Relaxed crystal structures

Er2ZnSi3 (Fmmm), relaxed in r2SCAN:
{"group": "Fmmm", "cell": {"a": 7.903, "b": 8.028, "c": 13.871}, "sites": [["Er", "8f", 0.25, 0.25, 0.25], ["Er", "8g", 0.2449, 0, 0], ["Zn", "8i", 0, 0, 0.3338], ["Si", "8i", 0, 0, 0.1672], ["Si", "16m", 0, 0.2485, 0.4165]]}

ErSi (Cmcm), relaxed in r2SCAN:
{"group": "Cmcm", "cell": {"a": 4.219, "b": 10.399, "c": 3.794}, "sites": [["Er", "4c", 0, 0.1403, 0.25], ["Si", "4c", 0, 0.4229, 0.25]]}

ErZnSi (P63/mmc), relaxed in r2SCAN:
{"group": "P6_3/mmc", "cell": {"a": 4.051, "c": 7.977}, "sites": [["Er", "2a", 0, 0, 0], ["Zn", "2c", "1/3", "2/3", 0.25], ["Si", "2d", "1/3", "2/3", 0.75]]}

Er3Zn4Si4 (P-3m1), relaxed in r2SCAN:
{"group": "P-3m1", "cell": {"a": 4.104, "c": 14.241}, "sites": [["Er", "1a", 0, 0, 0], ["Er", "2c", 0, 0, 0.2781], ["Zn", "2d", "1/3", "2/3", 0.1398], ["Zn", "2d", "1/3", "2/3", 0.571], ["Si", "2d", "1/3", "2/3", 0.8661], ["Si", "2d", "1/3", "2/3", 0.3891]]}

Er3Zn4Si4 (C2/m), relaxed in r2SCAN:
{"group": "C2/m", "cell": {"a": 7.139, "b": 4.103, "c": 14.006, "beta": 93.5}, "sites": [["Er", "2a", 0, 0, 0], ["Er", "4i", 0.0323, 0, 0.2812], ["Zn", "4i", 0.35, 0, 0.1434], ["Zn", "4i", 0.7243, 0, 0.4309], ["Si", "4i", 0.6818, 0, 0.1354], ["Si", "4i", 0.387, 0, 0.3966]]}

Er3Zn4Si4 (P-6m2), relaxed in r2SCAN:
{"group": "P-6m2", "cell": {"a": 4.152, "c": 13.801}, "sites": [["Er", "1a", 0, 0, 0], ["Er", "2g", 0, 0, 0.2755], ["Zn", "2h", "1/3", "2/3", 0.1235], ["Si", "2i", "2/3", "1/3", 0.1472], ["Si", "2h", "1/3", "2/3", 0.4123], ["Zn", "2i", "2/3", "1/3", 0.3931]]}

Er3Zn6Si2 (R-3m), relaxed in r2SCAN:
{"group": "R-3m", "cell": {"a": 4.134, "c": 40.341}, "sites": [["Er", "3a", 0, 0, 0], ["Er", "6c", 0, 0, 0.0957], ["Zn", "6c", 0, 0, 0.1797], ["Zn", "6c", 0, 0, 0.3858], ["Zn", "6c", 0, 0, 0.4685], ["Si", "6c", 0, 0, 0.2876]]}

Er3Zn4Si4 (Fmm2), relaxed in r2SCAN:
{"group": "Fmm2", "cell": {"a": 4.1, "b": 28.058, "c": 7.118}, "sites": [["Er", "4a", 0, 0, 0], ["Er", "8c", 0, 0.141, 0.0007], ["Zn", "8c", 0, 0.0677, 0.3325], ["Si", "8c", 0, 0.0705, 0.6651], ["Si", "8c", 0, 0.1976, 0.3328], ["Zn", "8c", 0, 0.2164, 0.6675]]}

Er3Zn4Si4 (C2/m), relaxed in PBEsol:
{"group": "C2/m", "cell": {"a": 7.135, "b": 4.101, "c": 13.582, "beta": 94.43}, "sites": [["Er", "2a", 0, 0, 0], ["Er", "4i", 0.0402, 0, 0.2811], ["Zn", "4i", 0.354, 0, 0.1438], ["Zn", "4i", 0.735, 0, 0.4297], ["Si", "4i", 0.6856, 0, 0.1361], ["Si", "4i", 0.3978, 0, 0.3985]]}

Er3Zn4Si4 (C2/m), relaxed in r2SCAN:
{"group": "C2/m", "cell": {"a": 7.165, "b": 4.112, "c": 13.844, "beta": 95.17}, "sites": [["Er", "2a", 0, 0, 0], ["Er", "4i", 0.0474, 0, 0.2837], ["Si", "4i", 0.3573, 0, 0.1381], ["Zn", "4i", 0.7444, 0, 0.418], ["Zn", "4i", 0.6911, 0, 0.1464], ["Si", "4i", 0.4134, 0, 0.416]]}

Er3Zn4Si4 (Immm), relaxed in r2SCAN:
{"group": "Immm", "cell": {"a": 3.973, "b": 4.05, "c": 24.359}, "sites": [["Er", "2a", 0, 0, 0], ["Er", "4j", 0.5, 0, 0.3573], ["Zn", "4i", 0, 0, 0.2506], ["Zn", "4j", 0.5, 0, 0.094], ["Si", "4i", 0, 0, 0.4526], ["Si", "4j", 0.5, 0, 0.1891]]}
